Relaxed point defects in SrSiO3 (P21/c)

Each is one defect in a periodic cell, named by the atoms that it adds and removes. Nearby atoms may have rearranged, and its site needn't be the most stable one. Unless it was free, the lattice is the bulk crystal's, which may come from another functional.

P in place of one O atom (O47PSi16Sr16, charge -1), loosely relaxed in r2SCAN:
80
Lattice="7.4762 -6.0792 0.011 7.4762 6.0792 0.011 1.3358 0 12.0194" pbc="T T T"
O 9.538 -3.406 0.554
O 10.189 -0.814 0.609
O 9.741 2.756 0.559
O 2.851 -0.718 0.67
Si 5.73 3.572 1.105
O 6.399 5.029 1.204
Si 5.753 -2.563 1.276
O 6.47 -1.136 1.33
Si 10.117 -2.156 1.457
Si 2.727 -2.078 1.498
Sr 0.863 0.546 1.525
Sr 8.311 0.634 1.468
O 6.505 2.376 1.829
O 6.508 -3.814 1.921
O 11.698 -2.55 1.883
Sr 12.014 0.549 1.903
Sr 4.626 0.575 1.921
O 4.264 -2.503 2.045
O 9.322 -2.003 2.826
O 9.304 4.161 2.819
O 2.615 1.064 3.244
O 10.058 1.071 3.22
O 7.675 -5.549 4.146
Sr 7.324 -2.473 4.108
O 7.634 0.521 4.082
Sr 7.305 3.606 4.082
O 12.87 -0.683 4.244
O 5.371 -0.714 4.258
Sr 11.058 -2.448 4.503
Sr 3.556 -2.463 4.561
Si 1.776 0.905 4.589
Si 9.209 0.887 4.553
O 5.44 1.964 4.781
O 12.926 1.989 4.81
Si 6.153 0.53 4.88
Si 13.636 0.558 4.911
O 9.706 -0.416 5.438
O 9.136 2.225 5.42
O 9.204 -3.828 5.455
O 2.299 -0.361 5.512
O 7.067 -2.275 6.548
O 6.558 0.373 6.479
O 14.022 0.407 6.52
O 7.047 3.861 6.535
Si 10.131 -0.548 7.046
Si 2.644 -0.553 7.127
O 3.344 -1.993 7.213
O 10.85 -1.981 7.171
Si 7.054 -0.914 7.383
Si 14.51 -0.888 7.422
Sr 5.21 2.437 7.458
O 10.923 0.721 7.582
Sr 12.717 2.451 7.587
O 8.639 -0.607 7.827
O 3.4 0.694 7.791
Sr 8.986 -3.592 7.907
Sr 8.947 2.426 7.905
O 8.614 5.534 7.883
O 6.184 -1.04 8.707
O 13.683 -0.982 8.773
O 6.861 2.131 9.119
O 7.052 -3.984 9.333
Sr 11.731 -0.705 10.136
Sr 4.294 -0.414 10.122
O 9.81 -2.443 10.206
O 4.58 2.409 10.219
O 12.158 2.769 10.175
O 9.962 4.129 10.446
Sr 7.814 -1.024 10.517
Sr 7.949 5.492 10.505
Si 6.141 -3.94 10.647
P 9.505 1.081 10.607
Si 6.23 2.102 10.573
O 9.816 -5.055 10.918
Si 10.552 -3.636 10.962
Si 10.63 2.756 10.952
O 6.211 0.736 11.4
O 13.482 0.737 11.398
O 6.707 3.377 11.518
O 6.707 -2.824 11.717

P in place of one O atom (O47PSi16Sr16, charge +1), loosely relaxed in r2SCAN:
80
Lattice="7.4762 -6.0792 0.011 7.4762 6.0792 0.011 1.3358 0 12.0194" pbc="T T T"
O 9.817 -3.372 0.4
O 9.803 -0.706 0.381
O 9.578 2.722 0.5
O 2.752 -0.782 0.642
Si 5.667 3.715 1.195
O 6.506 5.079 1.186
Si 5.627 -2.594 1.27
Si 10.015 -1.995 1.307
O 6.377 -1.189 1.298
Sr 8.358 -5.421 1.514
Si 10.088 3.951 1.498
Sr 8.115 0.654 1.564
O 11.617 -2.059 1.84
O 6.422 -3.84 1.865
O 4.15 -2.553 2.046
Sr 4.565 0.483 1.99
Sr 12.009 0.539 1.955
O 6.266 2.449 1.967
O 9.172 -2.011 2.657
O 9.227 4.103 2.823
O 9.993 0.999 3.144
O 2.595 1.087 3.247
Sr 7.293 -2.484 4.113
O 7.608 0.616 4.122
Sr 7.283 3.607 4.139
O 7.657 -5.551 4.16
O 5.391 -0.68 4.3
O 12.861 -0.708 4.269
Sr 10.999 -2.447 4.378
Sr 3.569 -2.398 4.543
Si 9.219 0.894 4.525
Si 1.752 0.921 4.592
Si 13.627 0.528 4.936
Si 6.145 0.571 4.95
O 5.396 1.99 4.907
O 12.913 1.964 4.867
O 9.163 -3.794 5.431
O 9.709 -0.405 5.419
O 9.242 2.239 5.379
O 2.303 -0.328 5.521
O 14.011 0.326 6.549
O 6.61 0.408 6.544
O 7.046 -2.252 6.586
O 7.18 3.784 6.636
Si 10.165 -0.584 7.007
O 10.91 -2.002 7.086
Si 2.689 -0.504 7.127
O 3.396 -1.948 7.206
Si 7.101 -0.9 7.427
Si 14.575 -0.924 7.464
Sr 12.75 2.435 7.515
Sr 5.236 2.464 7.468
O 10.943 0.67 7.63
Sr 9.091 2.486 7.733
O 8.705 -0.662 7.838
O 3.457 0.737 7.779
Sr 9 -3.609 7.859
O 8.658 5.594 7.902
O 13.746 -1.105 8.819
O 6.298 -0.959 8.804
O 7.018 -3.933 9.393
O 7.64 1.987 9.728
Sr 11.689 -0.511 9.945
O 10.103 -2.458 10.036
Sr 4.366 -0.454 10.139
O 4.876 2.25 10.067
O 11.977 2.432 10.145
O 9.937 4.104 10.269
P 9.028 1.237 10.549
Sr 7.996 5.545 10.545
Sr 7.943 -1.344 10.554
Si 13.528 2.058 10.68
O 9.973 -5.02 10.828
Si 10.802 -3.655 10.828
Si 6.364 2.025 10.814
Si 10.508 2.777 10.912
O 13.48 0.651 11.411
O 6.268 0.637 11.554
O 6.653 3.399 11.629
O 6.462 -2.833 11.723

P in place of one O atom (O47PSi16Sr16, charge +3), loosely relaxed in r2SCAN:
80
Lattice="7.4762 -6.0792 0.011 7.4762 6.0792 0.011 1.3358 0 12.0194" pbc="T T T"
P 8.132 1.864 0.027
O 2.273 -1.708 0.064
O 9.782 -3.587 0.547
O 10.487 -1.031 0.69
Si 5.806 3.667 0.817
O 6.931 2.424 1.009
Si 5.691 -2.563 1.092
O 9.433 2.007 1.052
O 6.455 5.081 1.05
O 6.338 -1.116 1.302
Sr 8.328 -5.509 1.477
Si 10.423 -2.413 1.49
Si 10.018 3.539 1.489
O 6.503 -3.791 1.702
O 4.14 -2.663 1.8
O 4.56 3.23 1.827
Sr 8.526 -0.207 1.931
Sr 12.07 0.582 1.941
Sr 4.735 0.622 2.112
O 9.27 4.189 2.703
O 9.576 -2.227 2.84
O 2.609 0.966 3.13
O 10.179 0.926 3.39
O 7.659 -5.422 4.105
O 12.941 -0.699 4.135
Sr 7.337 -2.608 4.157
O 5.477 -0.742 4.234
Sr 7.396 3.681 4.197
O 7.802 0.361 4.273
Sr 3.607 -2.366 4.512
Si 1.798 0.934 4.505
O 5.618 1.931 4.608
Sr 11.162 -2.339 4.711
Si 9.339 0.9 4.734
O 12.874 1.994 4.726
Si 13.608 0.574 4.842
Si 6.25 0.479 4.926
O 9.295 -3.81 5.396
O 2.256 -0.373 5.392
O 9.195 2.317 5.443
O 9.915 -0.265 5.738
O 13.861 0.384 6.466
O 7.054 -2.276 6.558
O 6.508 0.367 6.558
O 7.082 3.87 6.56
Si 2.603 -0.47 7.008
O 3.314 -1.904 7.145
O 10.858 -1.955 7.418
Si 7.011 -0.946 7.445
Si 14.48 -0.833 7.383
Si 10.12 -0.527 7.355
Sr 12.619 2.449 7.499
Sr 5.269 2.484 7.516
O 3.396 0.781 7.636
O 8.561 5.747 7.745
Sr 8.905 -3.586 7.861
Sr 8.907 2.585 7.864
O 8.569 -0.64 7.982
O 10.767 0.713 8.153
O 6.159 -1.125 8.78
O 13.693 -1.038 8.751
O 6.843 -4.064 9.246
O 6.99 1.848 9.278
Sr 4.23 -0.202 9.749
O 9.704 4.208 9.807
O 4.54 2.486 10.075
Sr 11.813 -0.65 10.183
O 11.903 2.74 10.191
Sr 15.332 -0.262 10.391
O 9.832 -2.196 10.548
Sr 7.843 -0.659 10.543
Si 6.005 -3.832 10.586
Si 6.112 2.134 10.579
O 9.818 -4.937 10.821
Si 10.548 3.394 10.845
Si 10.57 -3.534 10.992
O 6.61 3.542 11.305
O 6.647 -2.625 11.503
O 13.36 0.91 11.454
O 6.041 0.869 11.561

P in place of one O atom (O47PSi16Sr16, atomic moments summing to 0.5 μB), loosely relaxed in r2SCAN:
80
Lattice="7.4762 -6.0792 0.011 7.4762 6.0792 0.011 1.3358 0 12.0194" pbc="T T T"
O 9.587 -3.401 0.526
O 10.046 -0.77 0.501
O 2.819 -0.757 0.632
O 9.726 2.721 0.565
Si 5.713 3.606 1.108
O 6.441 5.034 1.176
Si 5.723 -2.585 1.271
O 6.436 -1.155 1.278
Si 10.073 -2.088 1.401
Sr 8.34 -5.511 1.529
Si 10.187 3.987 1.51
Sr 8.25 0.601 1.563
O 6.435 2.383 1.844
O 6.488 -3.826 1.917
O 11.672 -2.376 1.853
Sr 12.009 0.517 1.899
Sr 4.604 0.552 1.91
O 4.244 -2.506 2.05
O 9.275 -1.944 2.772
O 9.293 4.159 2.816
O 10.062 1.047 3.215
O 2.615 1.084 3.235
O 7.678 -5.539 4.146
Sr 7.324 -2.487 4.116
O 7.652 0.555 4.11
Sr 7.305 3.608 4.09
O 5.397 -0.696 4.248
O 12.881 -0.691 4.238
Sr 11.047 -2.438 4.467
Sr 3.576 -2.433 4.555
Si 1.779 0.919 4.584
Si 9.239 0.893 4.567
O 5.442 1.977 4.811
O 12.922 1.979 4.836
Si 6.162 0.546 4.896
Si 13.641 0.549 4.912
O 9.203 -3.808 5.443
O 9.195 2.237 5.421
O 9.739 -0.398 5.47
O 2.311 -0.342 5.508
O 7.065 -2.273 6.55
O 6.573 0.378 6.496
O 14.02 0.381 6.524
O 7.112 3.84 6.55
Si 10.136 -0.567 7.076
Si 2.663 -0.533 7.12
O 3.354 -1.978 7.215
O 10.869 -1.991 7.199
Si 7.052 -0.92 7.394
Si 14.538 -0.9 7.423
Sr 5.259 2.439 7.485
Sr 12.728 2.447 7.551
O 10.919 0.683 7.687
O 8.639 -0.63 7.85
O 3.421 0.71 7.787
Sr 8.976 2.451 7.835
Sr 8.991 -3.599 7.892
O 8.632 5.556 7.887
O 6.169 -1.051 8.713
O 13.703 -1.037 8.77
O 6.984 2.093 9.193
O 7.038 -3.993 9.334
Sr 11.707 -0.673 10.008
Sr 4.276 -0.4 10.089
O 9.826 -2.403 10.206
O 4.602 2.429 10.168
O 12.108 2.647 10.162
O 9.933 4.082 10.414
Sr 7.757 -1.101 10.521
Sr 7.951 5.495 10.508
Si 6.124 -3.998 10.643
P 9.39 1.116 10.647
Si 6.22 2.101 10.589
O 9.83 -5.027 10.876
Si 10.572 -3.61 10.938
Si 10.644 2.773 10.977
O 6.192 0.731 11.404
O 13.464 0.673 11.374
O 6.702 3.374 11.523
O 6.64 -2.872 11.721

P in place of one O atom (O47PSi16Sr16, charge +2, atomic moments summing to 0.5 μB), loosely relaxed in r2SCAN:
80
Lattice="7.4762 -6.0792 0.011 7.4762 6.0792 0.011 1.3358 0 12.0194" pbc="T T T"
O 9.509 2.763 0.484
O 10.182 -0.789 0.562
O 2.666 -0.71 0.602
O 9.648 -3.441 0.66
Si 5.582 -2.518 0.884
O 6.34 -1.102 1.119
Si 5.775 3.582 1.15
O 6.475 5.024 1.229
Si 10.072 3.994 1.426
O 6.412 -3.77 1.466
Si 10.166 -2.09 1.477
Sr 8.339 0.685 1.459
Sr 8.294 -5.482 1.611
O 4.171 -2.548 1.791
O 11.741 -2.453 1.925
Sr 4.471 0.65 1.929
Sr 12.028 0.558 1.922
O 6.488 2.34 1.867
O 9.338 -1.868 2.822
O 9.292 4.204 2.807
O 10.036 1.105 3.235
Sr 7.04 -2.233 3.281
O 2.553 1.451 3.532
O 5.283 -0.638 4.081
O 7.65 0.438 4.102
O 7.638 -5.423 4.215
Sr 7.318 3.57 4.153
O 12.888 -0.687 4.253
Sr 11.085 -2.392 4.524
Sr 10.972 3.616 4.539
Si 9.217 0.875 4.584
Si 9.148 -5.093 4.768
O 12.865 2.004 4.827
Si 6.148 0.458 4.872
Si 13.582 0.57 4.956
O 5.519 1.93 4.986
O 9.825 -0.35 5.53
O 9.103 2.204 5.465
O 2.304 -0.256 5.58
P 7.825 -2.664 5.9
O 8.955 -3.89 5.988
O 6.532 -0.045 6.409
O 13.955 0.371 6.56
O 7.163 3.869 6.616
Si 10.203 -0.535 7.137
O 3.32 -2.011 7.176
Si 2.678 -0.544 7.18
O 10.809 -2.017 7.262
Si 7.252 -1.036 7.468
Si 14.546 -0.87 7.493
Sr 12.645 2.394 7.546
Sr 5.291 2.473 7.529
O 10.967 0.687 7.812
O 8.706 -0.447 7.949
O 3.537 0.615 7.88
O 8.646 5.636 7.941
Sr 8.964 2.47 7.951
Sr 9.202 -3.823 8.511
O 6.328 -1.395 8.692
O 13.727 -1.092 8.843
O 6.945 -4.209 9.203
O 6.957 1.886 9.254
Sr 4.312 -0.603 10.13
Sr 11.719 -0.547 10.126
O 11.988 2.431 10.091
O 4.618 2.62 10.235
O 9.792 3.778 10.198
Si 6.09 -3.983 10.529
O 9.81 -2.295 10.455
Sr 7.974 -0.546 10.53
Si 6.181 2.135 10.632
Sr 7.966 5.469 10.587
O 9.913 -4.953 10.802
O 9.791 1.094 10.839
Si 10.506 2.528 10.892
Si 10.629 -3.533 11.072
O 6.528 -2.594 11.324
O 6.083 0.78 11.473
O 13.559 0.816 11.481
O 6.792 3.358 11.555

Fe in place of one Si atom (FeO48Si15Sr16, charge -2, atomic moments summing to 3.8 μB), loosely relaxed in r2SCAN:
80
Lattice="7.4762 -6.0792 0.011 7.4762 6.0792 0.011 1.3358 0 12.0194" pbc="T T T"
O 9.529 -3.441 0.49
O 2.679 -0.806 0.534
O 9.642 2.638 0.53
O 10.16 -0.827 0.568
Si 5.726 -2.497 1.116
Si 5.71 3.533 1.08
O 6.457 -1.069 1.167
O 6.429 4.965 1.164
Si 10.088 -2.184 1.406
Si 10.128 3.941 1.424
Sr 8.323 -5.522 1.596
Sr 8.333 0.574 1.573
O 6.488 2.291 1.722
O 6.475 -3.748 1.765
O 11.66 -2.63 1.799
O 4.235 -2.44 1.899
Sr 4.603 0.548 1.897
Sr 12.078 0.518 2.008
O 9.268 4.084 2.747
O 9.248 -2.031 2.752
O 2.714 1.009 3.274
O 10.065 1.092 3.255
O 12.675 -0.929 3.946
O 7.792 -5.743 4.024
Sr 7.253 3.782 4.104
Sr 7.23 -2.66 4.176
O 5.451 -0.65 4.192
O 7.687 0.631 4.165
Sr 10.985 -2.504 4.47
Sr 3.534 -2.307 4.508
Si 1.758 0.832 4.565
Si 9.263 0.979 4.627
O 5.458 2.012 4.84
Fe 13.33 0.495 4.925
Si 6.183 0.581 4.901
O 12.698 2.244 4.985
O 9.147 -3.861 5.385
O 9.769 -0.308 5.536
O 9.226 2.313 5.499
O 2.362 -0.339 5.591
O 6.502 0.38 6.522
O 7.149 -2.214 6.615
O 7.082 3.946 6.584
O 14.38 0.603 6.734
Si 10.116 -0.521 7.143
O 10.768 -1.986 7.239
Si 2.729 -0.542 7.184
O 3.481 -1.952 7.294
Si 7.053 -0.866 7.454
Si 14.604 -0.793 7.488
Sr 12.767 2.365 7.474
Sr 5.252 2.526 7.476
Sr 8.883 -3.696 7.814
O 3.45 0.736 7.827
O 8.615 -0.448 7.91
O 10.904 0.679 7.854
Sr 8.998 2.561 7.942
O 8.751 5.384 8.028
O 6.238 -1.014 8.814
O 13.731 -1.021 8.829
O 6.976 2.004 9.203
O 7.025 -4.071 9.307
Sr 4.227 -0.591 10.077
Sr 11.718 -0.574 10.109
O 4.575 2.529 10.134
O 12.056 2.455 10.162
O 9.777 -2.339 10.252
O 9.801 3.708 10.308
Sr 7.978 -0.624 10.524
Si 6.159 -3.962 10.627
Si 6.152 2.127 10.561
Sr 7.979 5.466 10.557
O 9.853 -5.039 10.769
Si 10.533 -3.594 10.89
O 9.846 1.036 10.863
Si 10.57 2.465 10.95
O 6.098 0.776 11.408
O 6.642 -2.672 11.54
O 13.593 0.774 11.497
O 6.704 3.38 11.476

Fe in place of one Si atom (FeO48Si15Sr16, atomic moments summing to 3.8 μB), loosely relaxed in r2SCAN:
80
Lattice="7.4762 -6.0792 0.011 7.4762 6.0792 0.011 1.3358 0 12.0194" pbc="T T T"
O 9.568 -3.403 0.507
O 9.62 2.659 0.524
O 2.709 -0.797 0.556
O 10.156 -0.787 0.576
Si 5.742 -2.513 1.145
Si 5.71 3.566 1.109
O 6.458 -1.082 1.24
O 6.423 5 1.227
Si 10.102 -2.139 1.423
Si 10.137 3.94 1.43
Sr 8.322 -5.501 1.52
Sr 8.307 0.608 1.521
O 6.487 -3.751 1.841
O 6.476 2.328 1.775
O 4.234 -2.496 1.898
O 11.677 -2.53 1.874
Sr 4.589 0.546 1.904
Sr 12.011 0.574 1.922
O 9.274 -1.986 2.778
O 9.301 4.093 2.774
O 2.625 1.043 3.231
O 10.029 1.102 3.244
Sr 7.301 3.625 4.041
O 7.762 -5.84 4.086
Sr 7.29 -2.467 4.09
O 12.707 -0.683 4.077
O 7.642 0.549 4.149
O 5.384 -0.691 4.249
Sr 10.966 -2.506 4.501
Sr 3.516 -2.393 4.513
Si 1.768 0.83 4.564
Si 9.217 0.938 4.605
O 5.431 1.991 4.813
Si 6.141 0.553 4.916
O 12.741 1.969 4.898
Fe 13.601 0.474 4.985
O 9.076 -3.874 5.38
O 2.382 -0.346 5.546
O 9.758 -0.338 5.504
O 9.15 2.279 5.475
O 6.507 0.385 6.531
O 7.01 3.999 6.49
O 7.07 -2.23 6.556
O 14.196 0.588 6.726
Si 10.122 -0.538 7.112
O 10.815 -1.989 7.175
Si 2.716 -0.534 7.154
O 3.428 -1.968 7.252
Si 7.038 -0.895 7.431
Si 14.571 -0.826 7.489
Sr 5.264 2.492 7.514
Sr 12.735 2.451 7.585
O 3.441 0.73 7.811
O 10.897 0.684 7.798
Sr 8.935 -3.624 7.873
O 8.622 -0.542 7.881
O 8.7 5.457 7.947
Sr 9.006 2.512 7.952
O 6.232 -1.06 8.796
O 13.728 -1.047 8.828
O 7.004 2.011 9.228
O 7.031 -4.077 9.287
Sr 11.723 -0.557 10.125
Sr 4.248 -0.548 10.107
O 4.598 2.482 10.149
O 9.817 -2.344 10.23
O 12.088 2.482 10.175
O 9.827 3.735 10.27
Sr 7.993 -0.636 10.514
Sr 7.996 5.457 10.548
Si 6.192 -3.959 10.63
Si 6.183 2.125 10.591
O 9.853 -5.025 10.823
O 9.858 1.063 10.822
Si 10.56 -3.587 10.909
Si 10.581 2.492 10.934
O 6.156 0.773 11.439
O 13.614 0.766 11.481
O 6.697 3.396 11.514
O 6.716 -2.696 11.557

Fe in place of one Si atom (FeO48Si15Sr16, charge +2, atomic moments summing to 1.9 μB), loosely relaxed in r2SCAN:
80
Lattice="7.4762 -6.0792 0.011 7.4762 6.0792 0.011 1.3358 0 12.0194" pbc="T T T"
O 9.515 -3.44 0.494
O 10.203 -0.816 0.524
O 9.599 2.674 0.538
O 2.743 -0.801 0.584
Si 5.776 -2.508 1.102
Si 5.79 3.614 1.078
O 6.475 -1.064 1.19
O 6.445 5.052 1.209
Fe 10.146 -2.162 1.427
Si 10.167 3.929 1.448
Sr 0.854 0.516 1.524
Sr 8.243 0.697 1.499
O 6.588 -3.713 1.785
O 6.458 2.368 1.81
O 4.273 -2.542 1.886
O 11.755 -2.488 1.961
Sr 4.576 0.494 1.952
Sr 12.165 0.696 2.066
O 9.273 -1.819 2.75
O 9.341 4.098 2.804
O 10.033 0.917 3.184
O 2.571 1.186 3.208
O 7.645 0.542 4.133
Sr 7.357 3.583 4.124
O 7.673 -5.532 4.153
Sr 7.214 -2.516 4.155
O 5.386 -0.697 4.232
O 12.902 -0.734 4.244
Sr 3.564 -2.393 4.56
Sr 11.117 -2.436 4.626
Si 9.235 0.872 4.572
Si 1.765 0.978 4.578
O 12.892 1.932 4.753
O 5.446 1.977 4.818
Si 6.147 0.537 4.914
Si 13.64 0.517 4.921
O 9.159 -3.737 5.419
O 9.235 2.226 5.412
O 9.739 -0.404 5.495
O 2.338 -0.262 5.503
O 6.509 0.348 6.522
O 13.979 0.368 6.535
O 7.011 -2.285 6.579
O 7.124 3.826 6.559
Si 10.09 -0.552 7.111
Si 2.664 -0.485 7.122
O 10.854 -1.962 7.249
O 3.364 -1.929 7.208
Si 7.007 -0.935 7.434
Si 14.535 -0.909 7.428
Sr 5.268 2.427 7.538
Sr 12.684 2.427 7.574
O 3.402 0.748 7.83
O 10.833 0.703 7.782
Sr 8.912 -3.585 7.9
O 8.597 -0.605 7.877
Sr 8.972 2.518 7.91
O 8.625 5.571 7.875
O 6.202 -1.087 8.801
O 13.712 -1.103 8.78
O 6.976 -4.202 9.298
O 7.008 1.959 9.274
Sr 11.678 -0.551 9.894
Sr 4.229 -0.612 10.111
O 9.793 -2.313 10.233
O 4.601 2.546 10.16
O 12.055 2.492 10.169
O 9.768 3.704 10.282
Sr 7.941 -0.59 10.505
Sr 7.946 5.505 10.486
Si 6.139 -3.995 10.644
Si 6.175 2.132 10.618
O 9.873 -5.015 10.839
Si 10.552 -3.572 10.83
O 9.883 1.018 10.895
Si 10.559 2.482 10.948
O 6.719 -2.724 11.526
O 13.503 0.742 11.533
O 6.105 0.81 11.5
O 6.676 3.424 11.533

Fe in place of one Si atom (FeO48Si15Sr16, charge -4, atomic moments summing to 3.8 μB), loosely relaxed in r2SCAN:
80
Lattice="7.4762 -6.0792 0.011 7.4762 6.0792 0.011 1.3358 0 12.0194" pbc="T T T"
O 9.543 -3.466 0.503
O 10.153 -0.853 0.489
O 2.723 -0.825 0.549
O 9.645 2.625 0.557
Si 5.734 -2.489 1.113
Si 5.737 3.54 1.058
O 6.473 4.962 1.108
O 6.439 -1.051 1.176
Si 10.11 -2.177 1.371
Si 10.152 3.924 1.441
Sr 8.354 0.534 1.558
Sr 0.872 0.552 1.576
O 6.523 -3.731 1.722
O 6.513 2.28 1.663
O 11.68 -2.63 1.763
O 4.251 -2.483 1.914
Sr 4.636 0.561 1.918
Sr 12.165 0.561 2.064
O 9.271 -2.027 2.718
O 9.297 4.102 2.762
O 10.066 1.019 3.237
O 2.793 1.044 3.312
O 12.767 -0.961 3.799
O 7.81 -5.559 3.934
O 7.703 0.468 4.145
Sr 7.237 -2.761 4.231
O 5.402 -0.66 4.199
Sr 7.309 3.891 4.183
Sr 11.069 -2.526 4.375
Sr 3.548 -2.364 4.569
Si 1.766 0.875 4.561
Si 9.273 0.862 4.626
O 5.556 2.012 4.752
Si 6.204 0.544 4.884
O 12.735 2.214 4.946
Fe 12.936 0.289 5.222
O 9.247 -3.833 5.419
O 9.166 2.251 5.42
O 2.252 -0.364 5.575
O 9.762 -0.375 5.578
O 6.464 0.4 6.515
O 7.19 -2.134 6.621
O 7.115 3.941 6.63
Si 11.146 -0.395 6.672
O 14.384 0.619 6.739
Si 2.646 -0.547 7.18
O 3.385 -1.973 7.251
O 10.958 -1.913 7.348
Sr 5.266 2.504 7.431
Sr 5.341 -3.589 7.477
Si 7.05 -0.804 7.521
Si 14.585 -0.772 7.508
Sr 8.983 -3.4 7.824
O 3.41 0.73 7.789
O 10.999 0.753 7.861
Sr 8.998 2.225 7.884
O 8.716 5.414 8.076
O 8.427 -0.315 8.172
O 6.028 -1.106 8.742
O 13.706 -0.995 8.85
O 6.912 2.021 9.202
O 7.054 -4.017 9.322
Sr 11.542 -0.624 9.893
Sr 4.146 -0.601 10.059
O 4.522 2.545 10.133
O 12.055 2.446 10.191
O 9.7 -2.379 10.307
O 9.8 3.715 10.367
Sr 7.891 -0.61 10.48
Sr 7.946 5.467 10.537
Si 6.169 -3.953 10.635
Si 6.1 2.148 10.556
O 9.842 -5.067 10.825
Si 10.5 -3.613 10.918
O 9.818 1.042 10.88
Si 10.567 2.456 10.97
O 6.036 0.799 11.408
O 6.621 -2.639 11.545
O 13.642 0.81 11.537
O 6.689 3.385 11.463

Fe in place of one Si atom (FeO48Si15Sr16, charge -3, atomic moments summing to 3 μB), loosely relaxed in r2SCAN:
80
Lattice="7.4762 -6.0792 0.011 7.4762 6.0792 0.011 1.3358 0 12.0194" pbc="T T T"
O 9.549 -3.441 0.49
O 2.692 -0.801 0.55
O 10.171 -0.831 0.529
O 9.644 2.645 0.54
Si 5.717 -2.487 1.125
Si 5.72 3.523 1.087
O 6.443 -1.06 1.19
O 6.438 4.953 1.195
Si 10.1 -2.17 1.391
Si 10.126 3.945 1.439
Sr 8.33 0.555 1.532
Sr 8.322 -5.508 1.59
O 6.492 2.267 1.699
O 6.474 -3.742 1.753
O 11.666 -2.63 1.8
O 4.229 -2.443 1.916
Sr 4.61 0.535 1.94
Sr 12.123 0.531 2.054
O 9.249 -2.042 2.731
O 9.262 4.117 2.758
O 10.048 1.112 3.181
O 2.706 1.02 3.329
O 7.704 -5.603 3.966
O 12.624 -0.955 3.974
O 7.72 0.449 4.128
Sr 7.185 -2.748 4.215
O 5.417 -0.688 4.229
Sr 7.27 3.863 4.175
Sr 11.014 -2.664 4.391
Sr 3.525 -2.346 4.564
Si 1.675 0.836 4.575
Si 9.27 0.919 4.567
O 5.559 1.981 4.737
Si 6.228 0.527 4.883
O 12.688 2.203 5.034
Fe 12.989 0.3 5.228
O 9.145 -3.875 5.438
O 9.136 2.276 5.404
O 9.863 -0.303 5.485
O 2.19 -0.39 5.579
O 6.536 0.416 6.51
O 7.212 -2.127 6.605
Si 11.166 -0.35 6.559
O 7.099 3.921 6.639
O 14.192 0.551 6.793
O 11.131 -1.918 7.032
Si 2.613 -0.532 7.182
O 3.351 -1.957 7.274
Sr 5.351 -3.505 7.508
Si 7.099 -0.799 7.51
Si 14.557 -0.819 7.548
Sr 5.311 2.435 7.462
Sr 9.039 -3.321 7.83
O 11.099 0.728 7.773
O 3.391 0.751 7.762
Sr 9.032 2.208 7.878
O 8.512 -0.378 8.144
O 8.675 5.468 8.07
O 6.067 -1.064 8.73
O 13.712 -1.081 8.901
O 6.984 1.98 9.239
O 7.089 -3.987 9.314
Sr 11.624 -0.55 9.976
Sr 4.17 -0.565 10.065
O 4.568 2.488 10.127
O 9.793 -2.353 10.248
O 12.077 2.439 10.174
O 9.829 3.738 10.339
Sr 7.925 -0.617 10.476
Si 6.196 -3.948 10.625
Si 6.148 2.125 10.579
Sr 7.976 5.453 10.554
O 9.842 -5.043 10.818
O 9.84 1.063 10.844
Si 10.537 -3.607 10.9
Si 10.586 2.48 10.953
O 6.081 0.783 11.442
O 13.65 0.799 11.508
O 6.698 3.382 11.489
O 6.63 -2.644 11.551

Fe in place of one Si atom (FeO48Si15Sr16, charge -1, atomic moments summing to 4.7 μB), loosely relaxed in r2SCAN:
80
Lattice="7.4762 -6.0792 0.011 7.4762 6.0792 0.011 1.3358 0 12.0194" pbc="T T T"
O 9.551 -3.414 0.497
O 2.675 -0.789 0.533
O 9.617 2.663 0.521
O 10.169 -0.803 0.566
Si 5.725 -2.505 1.114
Si 5.721 3.542 1.102
O 6.464 -1.081 1.197
O 6.435 4.977 1.2
Si 10.105 -2.155 1.412
Si 10.121 3.955 1.419
Sr 8.328 -5.489 1.55
Sr 8.33 0.591 1.542
O 6.468 -3.756 1.776
O 11.675 -2.578 1.834
O 6.488 2.307 1.768
O 4.226 -2.446 1.883
Sr 4.601 0.539 1.911
Sr 12.06 0.525 1.984
O 9.27 -2.001 2.761
O 9.278 4.113 2.757
O 10.054 1.09 3.241
O 2.693 1.061 3.269
O 7.755 -5.642 4.008
Sr 7.269 -2.526 4.132
O 12.71 -0.86 4.07
Sr 7.276 3.703 4.101
O 5.412 -0.66 4.221
O 7.675 0.563 4.157
Sr 10.993 -2.508 4.481
Sr 3.53 -2.348 4.504
Si 1.758 0.875 4.562
Si 9.25 0.945 4.609
O 5.466 2.005 4.827
Fe 13.51 0.52 4.94
Si 6.172 0.567 4.909
O 12.783 2.188 4.87
O 9.132 -3.851 5.426
O 2.285 -0.355 5.548
O 9.781 -0.331 5.518
O 9.196 2.285 5.473
O 6.51 0.377 6.527
O 7.143 -2.221 6.595
O 7.084 3.879 6.595
O 14.104 0.461 6.75
Si 2.673 -0.533 7.148
Si 10.135 -0.521 7.127
O 3.417 -1.95 7.244
O 10.812 -1.974 7.235
Si 7.061 -0.877 7.445
Si 14.551 -0.885 7.526
Sr 12.749 2.443 7.5
Sr 5.256 2.474 7.514
O 3.416 0.732 7.79
O 10.915 0.7 7.809
Sr 8.936 -3.626 7.888
O 8.632 -0.476 7.898
Sr 8.989 2.518 7.938
O 8.686 5.451 7.985
O 6.238 -1.045 8.8
O 13.736 -1.134 8.886
O 6.996 1.952 9.232
O 7.01 -4.09 9.278
Sr 4.236 -0.562 10.083
Sr 11.724 -0.554 10.111
O 4.593 2.488 10.146
O 9.805 -2.339 10.234
O 12.067 2.46 10.16
O 9.817 3.726 10.272
Sr 7.98 -0.616 10.52
Si 6.171 -3.961 10.62
Si 6.174 2.111 10.587
Sr 7.988 5.458 10.57
O 9.848 -5.022 10.789
O 9.846 1.055 10.842
Si 10.552 -3.587 10.9
Si 10.572 2.483 10.934
O 6.122 0.766 11.447
O 6.674 -2.674 11.527
O 13.609 0.779 11.497
O 6.72 3.37 11.501
